Relaxed point defects in MgCd3Te4 (Amm2)

Each is one defect in a periodic cell, named by the atoms that it adds and removes. Nearby atoms may have rearranged, and its site needn't be the most stable one. Unless it was free, the lattice is the bulk crystal's, which may come from another functional.

Bi in place of one Te atom (BiCd36Mg12Te47, charge -1), relaxed in r2SCAN+rVV10:
96
Lattice="0 9.1845 -12.9919 0 9.1845 12.9919 13.7892 9.1845 0" pbc="T T T"
Mg 13.785 18.369 -12.979
Te 6.916 13.779 -11.394
Cd 11.481 16.075 -9.761
Cd 2.297 11.471 -9.725
Te 4.631 11.526 -8.142
Te 9.179 16.043 -8.114
Te 13.763 16.038 -8.136
Te 13.762 20.696 -8.131
Mg 0.012 4.606 -6.5
Cd 0.056 9.18 -6.49
Cd 4.57 9.193 -6.513
Mg 0.019 13.757 -6.493
Mg 4.58 13.764 -6.494
Mg 9.19 13.777 -6.49
Cd 9.187 18.368 -6.513
Bi 2.318 9.194 -4.891
Te 6.926 9.189 -4.903
Te 2.301 13.801 -4.907
Te 6.888 13.775 -4.921
Te 11.494 13.776 -4.924
Te 6.88 18.372 -4.887
Te 11.471 18.361 -4.906
Cd 2.301 6.923 -3.296
Cd 6.868 6.902 -3.263
Cd 2.308 11.455 -3.282
Cd 6.875 11.477 -3.258
Cd 11.495 11.489 -3.262
Cd 2.301 16.069 -3.262
Cd 6.893 16.063 -3.264
Cd 11.512 16.073 -3.259
Cd 11.518 20.645 -3.267
Te 0.001 2.261 -1.611
Te 0.001 6.898 -1.601
Te 4.6 6.894 -1.596
Te 9.192 11.448 -1.625
Te 0.001 11.471 -1.6
Te 4.605 11.477 -1.588
Te 0.001 16.109 -1.613
Te 4.6 16.111 -1.61
Te 9.193 16.103 -1.627
Te 9.198 20.632 -1.633
Cd 4.602 4.588 -0.014
Mg 0.001 9.185 -0.019
Mg 4.598 9.181 -0.018
Mg 9.183 9.182 -0.007
Cd 4.605 13.786 -0.008
Cd 9.196 13.776 -0.036
Cd 13.784 13.777 -0.018
Mg 4.602 18.371 0.013
Mg 9.203 18.37 -0.01
Cd 9.197 22.962 -0.048
Cd 13.784 22.963 -0.019
Te 2.296 4.582 1.612
Te 2.299 9.186 1.569
Te 6.891 9.186 1.576
Te 11.474 9.183 1.572
Te 2.296 13.788 1.613
Te 6.915 13.774 1.61
Te 11.479 13.776 1.608
Te 2.299 18.373 1.581
Te 6.913 18.37 1.571
Te 11.494 18.365 1.573
Te 11.476 22.959 1.601
Cd 2.301 6.896 3.232
Cd 6.889 6.895 3.23
Cd 2.303 11.473 3.232
Cd 6.892 11.471 3.237
Cd 11.483 11.474 3.235
Cd 6.913 16.077 3.231
Cd 11.499 16.079 3.236
Cd 6.915 20.665 3.224
Cd 11.498 20.655 3.23
Cd 2.3 16.086 3.262
Te 0.004 6.852 4.882
Te 4.598 6.858 4.882
Te 0.002 11.512 4.876
Te 4.598 11.52 4.882
Te 9.184 11.511 4.883
Te 4.63 16.04 4.854
Te 9.206 16.042 4.885
Te 9.205 20.695 4.881
Cd 0.01 9.183 6.465
Cd 4.589 9.189 6.468
Mg 4.575 13.798 6.499
Mg 9.191 13.776 6.507
Cd 9.21 18.369 6.482
Te 2.297 9.185 8.107
Te 2.291 13.754 8.082
Te 6.885 13.788 8.07
Te 11.497 13.763 8.068
Te 11.516 18.364 8.109
Cd 2.3 11.488 9.729
Cd 6.894 11.498 9.726
Cd 11.494 16.051 9.728
Te 4.6 11.446 11.38
Te 9.189 16.107 11.358

Bi in place of one Te atom (BiCd36Mg12Te47, atomic moments summing to 0.7 μB), relaxed in r2SCAN+rVV10:
96
Lattice="0 9.1845 -12.9919 0 9.1845 12.9919 13.7892 9.1845 0" pbc="T T T"
Te 6.917 13.773 -11.371
Cd 2.295 11.483 -9.786
Cd 11.476 16.085 -9.758
Te 13.767 20.763 -8.171
Te 0.001 6.839 -8.142
Te 4.589 11.537 -8.141
Te 9.196 16.049 -8.095
Cd 4.528 9.145 -6.666
Cd 0.074 9.23 -6.663
Mg 0.018 4.594 -6.482
Mg 4.577 13.78 -6.476
Mg 9.192 13.777 -6.485
Cd 9.255 18.369 -6.494
Te 6.78 9.185 -4.904
Te 2.288 13.81 -4.904
Te 6.889 13.778 -4.922
Te 11.496 13.774 -4.924
Te 6.924 18.373 -4.891
Te 11.603 18.366 -4.907
Bi 2.293 9.195 -4.815
Cd 6.871 6.888 -3.265
Cd 6.852 11.494 -3.258
Cd 11.484 11.486 -3.266
Cd 2.297 16.082 -3.251
Cd 6.901 16.066 -3.266
Cd 11.533 16.057 -3.259
Cd 11.509 20.662 -3.27
Cd 2.351 6.863 -3.248
Cd 2.254 11.519 -3.232
Te 0.02 6.913 -1.606
Te 4.622 6.896 -1.571
Te 9.172 11.441 -1.639
Te 13.782 11.45 -1.619
Te 4.58 11.463 -1.594
Te 4.605 16.108 -1.618
Te 9.21 16.113 -1.642
Te 9.201 20.629 -1.634
Te 13.758 20.659 -1.572
Te 13.78 25.301 -1.618
Cd 9.191 13.778 -0.055
Cd 4.615 4.566 -0.004
Mg -0.001 9.182 0.004
Mg 4.596 9.187 0.005
Mg 9.178 9.182 -0.009
Mg 13.778 9.191 0.002
Cd 4.602 13.786 -0.019
Cd 13.782 13.776 -0.024
Mg 4.606 18.366 0.002
Mg 9.203 18.369 -0.008
Cd 9.193 22.962 -0.046
Cd 13.766 22.99 -0.006
Te 2.298 4.606 1.597
Te 2.297 9.189 1.575
Te 6.896 9.183 1.582
Te 11.475 9.182 1.568
Te 2.291 13.763 1.595
Te 6.912 13.762 1.603
Te 11.471 13.794 1.599
Te 2.298 18.372 1.563
Te 6.907 18.371 1.572
Te 11.487 18.369 1.58
Te 11.467 22.962 1.622
Cd 2.301 6.906 3.237
Cd 6.901 6.9 3.246
Cd 2.296 11.465 3.24
Cd 6.901 11.462 3.242
Cd 11.45 11.48 3.204
Cd 2.292 16.071 3.202
Cd 6.93 16.073 3.208
Cd 11.483 16.09 3.244
Cd 6.91 20.652 3.234
Cd 11.485 20.65 3.246
Te 4.608 15.979 4.822
Te 4.6 6.853 4.884
Te 4.601 11.503 4.877
Te 9.194 11.506 4.895
Te 9.186 16.048 4.895
Te 13.787 16.052 4.877
Te 9.186 20.688 4.897
Te 13.786 20.702 4.883
Mg 0.005 4.614 6.51
Cd 4.607 9.181 6.477
Mg 4.59 13.755 6.511
Mg 9.191 13.777 6.504
Cd 9.126 18.369 6.499
Cd 13.773 18.375 6.475
Te 2.294 9.186 8.099
Te 2.304 13.748 8.085
Te 6.893 13.785 8.071
Te 11.489 13.768 8.068
Te 11.456 18.363 8.099
Cd 2.3 11.477 9.738
Cd 6.899 11.495 9.727
Cd 11.484 16.056 9.726
Te 4.604 11.441 11.376
Te 9.181 16.11 11.355

Sn in place of one Te atom (Cd18Mg6SnTe23, charge +2), relaxed in r2SCAN+rVV10:
48
Lattice="9.1928 -4.5922 6.496 9.1928 -4.5922 -6.496 9.1928 9.1845 0" pbc="T T T"
Mg 9.138 -4.44 -6.387
Te 16.153 0.01 -5.055
Te 11.491 -4.586 -4.942
Te 11.566 -0.001 -4.836
Te 16.066 4.576 -4.828
Cd 16.099 -2.248 -3.355
Cd 6.884 -2.281 -3.272
Cd 11.52 -2.34 -3.299
Cd 16.049 2.194 -3.326
Cd 20.724 2.334 -3.334
Cd 11.553 2.179 -3.085
Te 4.529 -2.239 -1.714
Te 9.218 -2.152 -1.653
Te 18.367 -2.221 -1.684
Te 18.41 2.103 -1.737
Te 13.806 -2.196 -1.65
Te 22.946 2.223 -1.612
Te 9.182 2.317 -1.585
Te 13.888 2.219 -1.513
Cd 17.997 4.541 -0.64
Cd 14.358 -4.575 -0.382
Mg 4.554 0.029 -0.052
Cd 13.824 4.634 -0.138
Mg 18.398 -0.054 0.027
Mg 23.061 -0.054 0.001
Cd 9.392 4.632 -0.012
Mg 13.793 -0.041 0.131
Mg 9.173 0.073 0.073
Cd 18.4 -4.3 0.198
Te 20.735 -0.348 1.476
Te 6.829 0.011 1.545
Te 11.453 -0.103 1.627
Te 16.135 0.014 1.611
Te 11.663 4.571 1.632
Te 16.488 4.629 1.741
Te 16.056 -4.469 1.769
Sn 10.283 -4.844 2.44
Cd 20.766 1.928 2.95
Cd 11.502 2.209 3.229
Cd 6.926 -2.163 3.317
Cd 16.123 2.212 3.316
Cd 11.125 -2.303 3.383
Cd 15.994 -2.158 3.384
Te 13.599 -2.332 4.818
Te 13.802 2.321 4.842
Te 18.476 2.54 4.879
Te 8.989 -2.063 5.206
Cd 13.774 -0.025 6.409

Sn in place of one Te atom (Cd18Mg6SnTe23, charge +4), relaxed in r2SCAN+rVV10:
48
Lattice="9.1928 -4.5922 6.496 9.1928 -4.5922 -6.496 9.1928 9.1845 0" pbc="T T T"
Mg 9.214 -4.567 -6.378
Te 16.168 0.052 -4.957
Te 11.518 -4.564 -4.939
Te 11.621 -0.087 -4.949
Te 16.12 4.555 -4.9
Cd 6.982 -2.333 -3.348
Cd 11.505 -2.339 -3.277
Cd 16.085 -2.21 -3.299
Cd 11.637 2.192 -3.323
Cd 16.203 2.27 -3.265
Cd 20.746 2.399 -3.287
Te 18.411 -2.251 -1.713
Te 13.785 -2.189 -1.663
Te 9.309 2.25 -1.718
Te 4.735 -2.219 -1.621
Te 9.225 -2.166 -1.645
Te 13.901 2.227 -1.647
Te 18.495 2.191 -1.63
Te 22.995 2.218 -1.62
Cd 17.851 4.597 -0.568
Cd 14.353 -4.556 -0.446
Cd 13.718 4.561 -0.187
Mg 18.415 -0.06 -0.009
Mg 4.585 0.025 0.022
Mg 13.832 0.007 0.022
Mg 23.059 -0.018 0.035
Mg 9.156 0.069 -0.001
Cd 18.489 -4.336 0.109
Cd 9.297 4.352 0.075
Te 20.721 -0.087 1.524
Te 16.134 -0.015 1.524
Te 6.883 0.1 1.54
Te 11.488 0.09 1.499
Te 16.155 -4.584 1.612
Te 11.596 4.69 1.592
Te 16.138 4.576 1.672
Sn 9.703 -4.59 2.866
Cd 6.78 -2.132 3.142
Cd 16.196 -2.241 3.189
Cd 15.948 2.122 3.244
Cd 11.532 2.37 3.171
Cd 11.616 -1.587 3.637
Cd 20.8 1.618 3.638
Te 9.165 -2.367 4.81
Te 13.921 -2.365 4.845
Te 18.358 2.393 4.841
Te 13.753 2.345 4.89
Cd 13.906 -0.016 6.404

Sn in place of one Te atom (Cd18Mg6SnTe23, charge +3, atomic moments summing to 0.5 μB), loosely relaxed in r2SCAN+rVV10:
48
Lattice="9.1928 -4.5922 6.496 9.1928 -4.5922 -6.496 9.1928 9.1845 0" pbc="T T T"
Mg 9.239 -4.569 -6.474
Te 11.506 -4.564 -4.941
Te 11.573 -0.062 -4.94
Te 16.173 0.044 -4.948
Te 16.15 4.575 -4.945
Cd 7.016 -2.359 -3.317
Cd 11.488 -2.317 -3.279
Cd 16.11 -2.232 -3.31
Cd 11.583 2.21 -3.31
Cd 16.171 2.303 -3.292
Cd 20.712 2.361 -3.313
Te 4.712 -2.183 -1.666
Te 13.797 -2.193 -1.675
Te 18.409 -2.238 -1.691
Te 9.276 2.24 -1.685
Te 13.873 2.234 -1.671
Te 18.456 2.201 -1.656
Te 9.237 -2.242 -1.602
Te 22.953 2.248 -1.609
Cd 14.344 -4.544 -0.401
Cd 18.335 4.546 -0.242
Cd 13.731 4.595 -0.239
Cd 18.444 -4.423 0.038
Mg 4.594 0.026 0.037
Mg 9.173 0.027 -0.012
Mg 13.845 0.015 0.007
Mg 18.414 -0.03 -0.028
Mg 23.065 -0.008 0.017
Cd 9.295 4.434 0.016
Cd 4.688 4.573 -0.043
Te 20.724 -0.088 1.508
Te 16.137 0.002 1.533
Te 11.505 0.076 1.502
Te 6.898 0.059 1.555
Te 16.057 4.585 1.644
Te 11.607 4.654 1.57
Te 16.15 -4.582 1.657
Sn 9.629 -4.605 2.73
Cd 6.789 -2.178 3.192
Cd 16.175 -2.228 3.206
Cd 15.952 2.173 3.243
Cd 11.525 2.356 3.189
Cd 20.777 1.709 3.549
Cd 11.573 -1.652 3.615
Te 13.895 -2.352 4.862
Te 9.145 -2.254 4.879
Te 13.751 2.327 4.906
Te 18.361 2.313 4.852

Sn in place of one Te atom (Cd18Mg6SnTe23, charge +1, atomic moments summing to 0.5 μB), relaxed in r2SCAN+rVV10:
48
Lattice="9.1928 -4.5922 6.496 9.1928 -4.5922 -6.496 9.1928 9.1845 0" pbc="T T T"
Mg 18.365 4.008 -6.069
Te 11.524 -4.553 -4.867
Te 11.452 0.003 -4.917
Te 16.074 0.046 -4.937
Te 16.013 4.597 -4.837
Cd 11.526 2.264 -3.257
Cd 6.943 -2.241 -3.246
Cd 11.469 -2.234 -3.223
Cd 16.059 -2.17 -3.199
Cd 16.026 2.253 -3.184
Cd 20.784 2.29 -3.234
Te 23.141 2.211 -1.684
Te 18.415 2.298 -1.677
Te 4.638 -2.28 -1.607
Te 9.194 -2.211 -1.569
Te 13.744 -2.221 -1.571
Te 18.33 -2.018 -1.571
Te 9.231 2.243 -1.609
Te 13.742 2.163 -1.52
Cd 18.415 -4.475 -0.17
Cd 9.206 -4.585 -0.091
Cd 13.95 -4.626 -0.137
Cd 9.193 4.578 -0.063
Cd 13.788 4.553 -0.051
Mg 4.593 -0.03 0.004
Mg 22.962 -0.008 -0.005
Mg 9.153 0.034 0.066
Mg 18.33 0.161 0.09
Mg 13.628 -0.066 0.189
Te 11.591 -4.841 1.388
Te 16.114 4.504 1.535
Te 16.176 -4.588 1.56
Te 16.008 -0.006 1.624
Te 20.675 -0.049 1.578
Te 6.85 0.117 1.622
Te 11.493 4.624 1.574
Te 11.27 -0.091 1.902
Cd 6.93 -2.339 3.017
Cd 11.741 -2.801 3.188
Cd 16.159 -2.321 3.225
Cd 20.773 2.207 3.231
Cd 16.021 2.273 3.261
Cd 11.417 2.402 3.301
Sn 9.445 -1.687 4.254
Te 18.401 2.319 4.799
Te 13.875 -2.353 4.907
Te 13.746 2.333 4.887
Cd 13.746 0.007 6.473

Sn in place of one Te atom (Cd36Mg12SnTe47, charge -2), relaxed in r2SCAN+rVV10:
96
Lattice="0 9.1845 -12.9919 0 9.1845 12.9919 13.7892 9.1845 0" pbc="T T T"
Mg 0 9.186 -12.969
Te 6.927 13.781 -11.396
Cd 11.475 16.066 -9.768
Cd 2.298 11.472 -9.7
Te 4.645 11.525 -8.144
Te 9.174 16.041 -8.113
Te 13.745 16.036 -8.146
Te 13.744 20.698 -8.142
Mg 0.03 4.62 -6.497
Cd 0.124 9.18 -6.45
Mg 0.032 13.748 -6.498
Mg 4.57 13.758 -6.498
Mg 9.193 13.779 -6.483
Cd 9.163 18.367 -6.504
Cd 4.47 9.199 -6.447
Sn 2.296 9.187 -4.907
Te 6.927 9.197 -4.923
Te 2.301 13.803 -4.902
Te 6.885 13.772 -4.921
Te 11.502 13.784 -4.922
Te 6.854 18.376 -4.88
Te 11.459 18.358 -4.923
Cd 2.305 11.358 -3.356
Cd 6.849 6.931 -3.266
Cd 2.299 7.025 -3.344
Cd 6.854 11.462 -3.26
Cd 11.503 11.497 -3.262
Cd 2.301 16.065 -3.27
Cd 6.882 16.06 -3.264
Cd 11.532 16.092 -3.259
Cd 11.538 20.626 -3.269
Te 0.004 2.259 -1.604
Te 0.002 6.893 -1.588
Te 4.595 6.893 -1.586
Te 9.191 11.447 -1.64
Te 0.008 11.479 -1.596
Te 4.594 11.481 -1.59
Te 0.004 16.114 -1.606
Te 4.595 16.116 -1.602
Te 9.193 16.111 -1.64
Te 9.197 20.628 -1.648
Cd 9.191 13.779 -0.058
Cd 9.193 22.964 -0.072
Cd 4.605 4.593 -0.008
Mg -0.001 9.189 -0.031
Mg 4.6 9.188 -0.029
Mg 9.182 9.186 -0.015
Cd 4.607 13.779 -0.008
Cd 13.778 13.779 -0.009
Mg 4.598 18.372 0.026
Mg 9.204 18.372 -0.015
Cd 13.781 22.96 -0.014
Te 2.296 4.577 1.619
Te 2.3 9.19 1.568
Te 6.893 9.189 1.577
Te 11.468 9.182 1.568
Te 2.297 13.8 1.616
Te 6.922 13.776 1.604
Te 11.461 13.78 1.601
Te 2.298 18.372 1.596
Te 6.92 18.371 1.571
Te 11.495 18.368 1.573
Te 11.462 22.957 1.592
Cd 2.301 6.898 3.22
Cd 6.885 6.895 3.226
Cd 2.302 11.481 3.222
Cd 6.885 11.477 3.234
Cd 11.473 11.481 3.227
Cd 6.915 16.073 3.231
Cd 11.504 16.079 3.23
Cd 6.915 20.671 3.226
Cd 11.503 20.661 3.227
Cd 2.303 16.086 3.291
Te 0.009 6.852 4.876
Te 4.594 6.86 4.876
Te 0.007 11.52 4.874
Te 4.592 11.532 4.88
Te 9.174 11.514 4.886
Te 4.643 16.05 4.852
Te 9.216 16.045 4.884
Te 9.215 20.698 4.882
Cd 0.021 9.186 6.456
Cd 4.575 9.195 6.457
Mg 4.564 13.818 6.5
Mg 9.193 13.78 6.511
Cd 9.224 18.373 6.49
Te 2.297 9.19 8.111
Te 2.295 13.764 8.096
Te 6.885 13.798 8.073
Te 11.503 13.76 8.069
Te 11.534 18.368 8.112
Cd 2.3 11.499 9.722
Cd 6.883 11.509 9.727
Cd 11.505 16.048 9.725
Te 9.191 16.114 11.344
Te 4.595 11.443 11.39

Sn in place of one Te atom (Cd36Mg12SnTe47, atomic moments summing to 1.1 μB), relaxed in r2SCAN+rVV10:
96
Lattice="0 9.1845 -12.9919 0 9.1845 12.9919 13.7892 9.1845 0" pbc="T T T"
Te 6.889 13.775 -11.381
Cd 2.318 11.481 -9.764
Cd 11.459 16.087 -9.761
Te -0.001 6.801 -8.168
Te 0.021 11.509 -8.11
Te 4.59 11.479 -8.095
Te 9.182 16.045 -8.097
Cd 0.064 9.121 -6.604
Cd 4.475 9.068 -6.59
Mg 4.558 13.747 -6.461
Mg 0.022 13.769 -6.459
Mg 9.175 13.773 -6.486
Cd 9.225 18.371 -6.507
Te 6.797 9.191 -4.913
Te 2.287 13.747 -4.863
Te 6.879 13.769 -4.916
Te 11.483 13.771 -4.926
Te 6.909 18.367 -4.891
Te 11.562 18.373 -4.905
Sn 2.299 9.261 -4.832
Cd 11.477 11.482 -3.266
Cd 2.295 16.05 -3.265
Cd 6.89 16.059 -3.267
Cd 11.487 16.067 -3.283
Cd 11.505 20.666 -3.26
Cd 2.304 6.835 -3.233
Cd 2.235 11.417 -3.171
Cd 6.848 11.483 -3.249
Te 4.604 6.95 -1.614
Te 9.174 11.44 -1.634
Te 4.589 11.487 -1.569
Te 13.782 11.464 -1.628
Te 4.597 16.122 -1.619
Te 9.196 16.107 -1.632
Te 13.781 16.136 -1.621
Te 9.188 20.628 -1.636
Te 13.782 25.308 -1.618
Te 13.725 20.682 -1.537
Cd 4.595 4.599 -0.029
Mg 4.594 9.219 0.02
Mg 9.182 9.186 0
Mg 13.782 9.2 -0.004
Cd 4.607 13.811 -0.006
Cd 9.203 13.772 -0.045
Cd 13.787 13.787 -0.033
Mg 4.599 18.382 -0.005
Mg 9.196 18.371 -0.008
Mg 13.774 18.396 0.025
Cd 9.182 22.956 -0.041
Cd 13.753 23.015 0.013
Te 2.295 4.605 1.599
Te 2.29 9.175 1.584
Te 6.895 9.177 1.589
Te 11.485 9.188 1.573
Te 2.288 13.765 1.597
Te 6.921 13.77 1.605
Te 11.494 13.784 1.612
Te 2.296 18.381 1.564
Te 6.899 18.376 1.565
Te 11.474 18.358 1.592
Te 11.448 22.961 1.634
Cd 2.297 11.465 3.239
Cd 6.902 11.468 3.241
Cd 11.496 11.47 3.239
Cd 2.31 16.077 3.196
Cd 6.944 16.08 3.205
Cd 6.888 20.649 3.242
Cd 2.298 6.896 3.251
Cd 6.884 6.893 3.25
Cd 11.488 16.082 3.259
Cd 11.475 20.646 3.252
Te 4.626 15.97 4.804
Te 0 6.841 4.893
Te 4.591 6.829 4.899
Te 4.6 11.493 4.88
Te 9.201 11.511 4.886
Te 9.19 16.05 4.901
Te 9.176 20.689 4.893
Te 13.785 20.682 4.88
Cd 4.596 9.167 6.476
Mg 4.602 13.762 6.487
Mg 9.193 13.778 6.505
Cd 9.13 18.371 6.502
Cd 13.773 18.357 6.479
Mg 13.782 22.944 6.497
Te 2.289 9.18 8.104
Te 2.3 13.776 8.056
Te 6.89 13.785 8.07
Te 11.489 13.769 8.072
Te 11.46 18.362 8.1
Cd 2.296 11.484 9.724
Cd 6.894 11.492 9.72
Cd 6.897 16.083 9.708
Cd 11.486 16.056 9.729
Te 4.596 11.463 11.364
Te 9.183 16.107 11.368

Sn in place of one Te atom (Cd36Mg12SnTe47, charge -1, atomic moments summing to 0.6 μB), relaxed in r2SCAN+rVV10:
96
Lattice="0 9.1845 -12.9919 0 9.1845 12.9919 13.7892 9.1845 0" pbc="T T T"
Te 6.933 13.759 -11.363
Cd 2.308 11.486 -9.772
Cd 11.487 16.094 -9.74
Te 13.761 20.77 -8.186
Te 4.599 11.503 -8.132
Te 9.193 16.052 -8.09
Te 13.786 16.055 -8.128
Cd 4.347 9.106 -6.616
Cd 0.251 9.273 -6.616
Mg 0.035 4.619 -6.482
Mg 0.022 13.79 -6.486
Mg 4.562 13.753 -6.484
Mg 9.191 13.775 -6.484
Cd 9.288 18.368 -6.473
Te 6.74 9.18 -4.941
Te 2.288 13.805 -4.894
Te 6.882 13.766 -4.925
Te 11.501 13.779 -4.927
Te 6.93 18.372 -4.898
Te 11.642 18.369 -4.942
Sn 2.296 9.193 -4.767
Cd 2.403 6.943 -3.292
Cd 6.856 6.916 -3.278
Cd 2.206 11.438 -3.283
Cd 6.816 11.46 -3.267
Cd 11.478 11.486 -3.271
Cd 2.299 16.074 -3.262
Cd 6.906 16.06 -3.274
Cd 11.567 16.084 -3.269
Cd 11.531 20.631 -3.282
Te 9.157 11.436 -1.655
Te 9.224 16.114 -1.659
Te 0.046 6.903 -1.612
Te 13.78 11.45 -1.62
Te 4.552 11.47 -1.601
Te 4.608 16.105 -1.619
Te 9.209 20.628 -1.648
Te 13.781 25.305 -1.619
Te 4.64 6.877 -1.549
Te 13.745 20.679 -1.55
Cd 9.191 13.776 -0.072
Cd 9.195 22.961 -0.055
Cd 4.629 4.556 0.005
Mg -0.001 9.177 -0.02
Mg 4.598 9.191 -0.014
Mg 9.171 9.181 -0.018
Mg 13.775 9.193 0.002
Cd 4.603 13.774 -0.022
Cd 13.78 13.786 -0.03
Mg 4.613 18.361 0.002
Mg 9.212 18.369 -0.02
Cd 13.754 22.998 0.005
Te 2.302 4.601 1.591
Te 2.297 9.188 1.571
Te 6.893 9.181 1.584
Te 11.466 9.182 1.564
Te 2.287 13.77 1.595
Te 6.921 13.763 1.597
Te 11.462 13.791 1.593
Te 2.299 18.369 1.562
Te 6.919 18.369 1.567
Te 11.492 18.371 1.579
Te 11.453 22.977 1.634
Cd 2.304 6.903 3.235
Cd 6.904 6.894 3.245
Cd 2.296 11.467 3.238
Cd 6.905 11.464 3.243
Cd 11.453 11.482 3.206
Cd 2.286 16.069 3.223
Cd 6.93 16.07 3.211
Cd 11.483 16.089 3.241
Cd 6.903 20.643 3.249
Cd 11.485 20.654 3.246
Te 4.619 15.974 4.812
Te 4.603 6.844 4.884
Te 4.603 11.502 4.878
Te 9.195 11.501 4.898
Te 9.189 16.051 4.898
Te 13.786 16.054 4.877
Te 9.192 20.683 4.9
Te 13.785 20.713 4.886
Cd 4.611 9.176 6.476
Mg 4.572 13.765 6.508
Mg 9.191 13.776 6.503
Cd 9.093 18.368 6.518
Cd 13.772 18.379 6.476
Te 2.296 9.186 8.097
Te 2.306 13.755 8.1
Te 6.888 13.792 8.066
Te 11.495 13.758 8.064
Te 11.45 18.36 8.092
Cd 2.301 11.483 9.728
Cd 6.905 11.497 9.719
Cd 11.485 16.051 9.718
Te 9.18 16.109 11.343
Te 4.608 11.434 11.372

Ge in place of one Te atom (Cd18GeMg6Te23, charge +2), loosely relaxed in r2SCAN+rVV10:
48
Lattice="9.1928 -4.5922 6.496 9.1928 -4.5922 -6.496 9.1928 9.1845 0" pbc="T T T"
Mg 9.07 -4.424 -6.32
Te 11.475 -4.587 -4.951
Te 16.145 0.055 -5.021
Te 11.547 0.018 -4.864
Te 15.986 4.577 -4.802
Cd 16.066 -2.255 -3.396
Cd 6.812 -2.266 -3.279
Cd 11.509 -2.326 -3.333
Cd 16.1 2.225 -3.265
Cd 20.739 2.334 -3.347
Cd 11.569 2.162 -3.085
Te 4.385 -2.157 -1.851
Te 13.788 -2.175 -1.674
Te 18.344 -2.216 -1.734
Te 9.178 -2.104 -1.737
Te 18.458 2.18 -1.691
Te 22.996 2.21 -1.67
Te 9.215 2.329 -1.561
Te 13.891 2.187 -1.487
Te 18.198 -6.628 -1.218
Cd 18.061 4.635 -0.593
Cd 13.319 4.678 -0.471
Cd 14.352 -4.569 -0.444
Mg 23.052 -0.075 -0.066
Mg 4.547 -0.011 -0.047
Mg 18.395 -0.049 -0.023
Cd 9.37 4.66 0.012
Mg 9.182 0.048 0.068
Cd 18.365 -4.24 0.202
Mg 13.75 -0.073 0.184
Te 20.735 -0.387 1.418
Te 6.831 -0.018 1.533
Te 16.145 0.015 1.589
Te 16.01 -4.457 1.744
Te 11.42 -0.31 1.679
Te 11.614 4.517 1.685
Te 16.987 4.605 1.95
Cd 20.743 2.083 2.505
Ge 10.34 -4.906 2.893
Cd 11.472 2.063 3.189
Cd 7.024 -2.172 3.309
Cd 16.182 2.18 3.338
Cd 16.057 -2.157 3.364
Cd 11.232 -2.455 3.616
Te 13.795 2.316 4.76
Te 13.726 -2.307 4.911
Te 18.481 2.57 4.965
Cd 13.787 0.052 6.43

Ge in place of one Te atom (Cd18GeMg6Te23, charge +4), relaxed in r2SCAN+rVV10:
48
Lattice="9.1928 -4.5922 6.496 9.1928 -4.5922 -6.496 9.1928 9.1845 0" pbc="T T T"
Mg 9.203 -4.574 -6.351
Te 11.601 -0.071 -4.95
Te 16.139 0.04 -4.973
Te 11.515 -4.566 -4.929
Te 16.097 4.552 -4.893
Cd 6.962 -2.347 -3.323
Cd 11.498 -2.325 -3.283
Cd 16.083 -2.198 -3.279
Cd 11.618 2.219 -3.326
Cd 16.177 2.256 -3.277
Cd 20.712 2.38 -3.299
Te 18.399 -2.26 -1.683
Te 13.773 -2.198 -1.659
Te 9.281 2.252 -1.729
Te 4.748 -2.257 -1.558
Te 9.22 -2.178 -1.644
Te 13.884 2.208 -1.646
Te 18.466 2.179 -1.639
Te 22.964 2.205 -1.633
Cd 17.894 4.588 -0.531
Cd 14.322 -4.572 -0.449
Cd 13.731 4.514 -0.136
Mg 18.41 -0.055 0.008
Mg 4.584 0.019 0.034
Mg 13.81 -0.006 0.028
Mg 23.044 -0.024 0.031
Mg 9.148 0.066 -0.013
Cd 18.45 -4.366 0.122
Cd 9.275 4.345 0.071
Te 16.117 -0.032 1.524
Te 20.718 -0.049 1.54
Te 6.885 0.12 1.546
Te 11.468 0.067 1.505
Te 16.113 -4.607 1.622
Te 11.57 4.663 1.595
Te 16.194 4.57 1.715
Ge 9.511 -4.596 3.03
Cd 6.74 -2.115 3.13
Cd 16.155 -2.259 3.192
Cd 15.938 2.098 3.246
Cd 11.506 2.339 3.186
Cd 11.562 -1.666 3.602
Cd 20.808 1.667 3.658
Te 9.117 -2.416 4.799
Te 13.877 -2.386 4.837
Te 18.35 2.435 4.824
Te 13.742 2.339 4.886
Cd 13.875 -0.032 6.385

Ge in place of one Te atom (Cd18GeMg6Te23, charge +3, atomic moments summing to 0.4 μB), relaxed in r2SCAN+rVV10:
48
Lattice="9.1928 -4.5922 6.496 9.1928 -4.5922 -6.496 9.1928 9.1845 0" pbc="T T T"
Mg 9.193 -4.584 -6.397
Te 16.152 0.04 -4.97
Te 11.506 -4.58 -4.936
Te 11.587 -0.046 -4.926
Te 16.104 4.548 -4.887
Cd 6.984 -2.35 -3.307
Cd 11.498 -2.326 -3.29
Cd 16.097 -2.219 -3.309
Cd 11.576 2.242 -3.298
Cd 16.155 2.256 -3.253
Cd 20.692 2.337 -3.318
Te 13.791 -2.203 -1.667
Te 18.397 -2.229 -1.685
Te 9.253 2.252 -1.694
Te 4.711 -2.21 -1.625
Te 9.238 -2.202 -1.619
Te 13.853 2.221 -1.638
Te 18.457 2.219 -1.62
Te 22.944 2.213 -1.627
Cd 14.337 -4.575 -0.428
Cd 18.103 4.599 -0.313
Cd 13.745 4.574 -0.175
Cd 18.483 -4.409 0.036
Mg 4.596 0.027 0.026
Mg 13.811 -0.003 0.027
Mg 18.409 -0.028 0.004
Mg 23.042 -0.025 0.031
Mg 9.174 0.052 0
Cd 9.288 4.451 0.005
Te 11.483 0.015 1.535
Te 16.116 -0.021 1.539
Te 20.713 -0.041 1.545
Te 16.162 -4.608 1.618
Te 6.894 0.067 1.559
Te 11.579 4.618 1.586
Te 16.093 4.568 1.656
Ge 9.433 -4.536 3.04
Cd 16.145 -2.266 3.198
Cd 6.778 -2.182 3.171
Cd 11.513 2.302 3.199
Cd 15.971 2.149 3.25
Cd 11.511 -1.953 3.452
Cd 20.764 1.848 3.525
Te 13.849 -2.372 4.83
Te 9.108 -2.321 4.892
Te 13.751 2.327 4.895
Te 18.356 2.363 4.863
Cd 13.858 -0.036 6.412
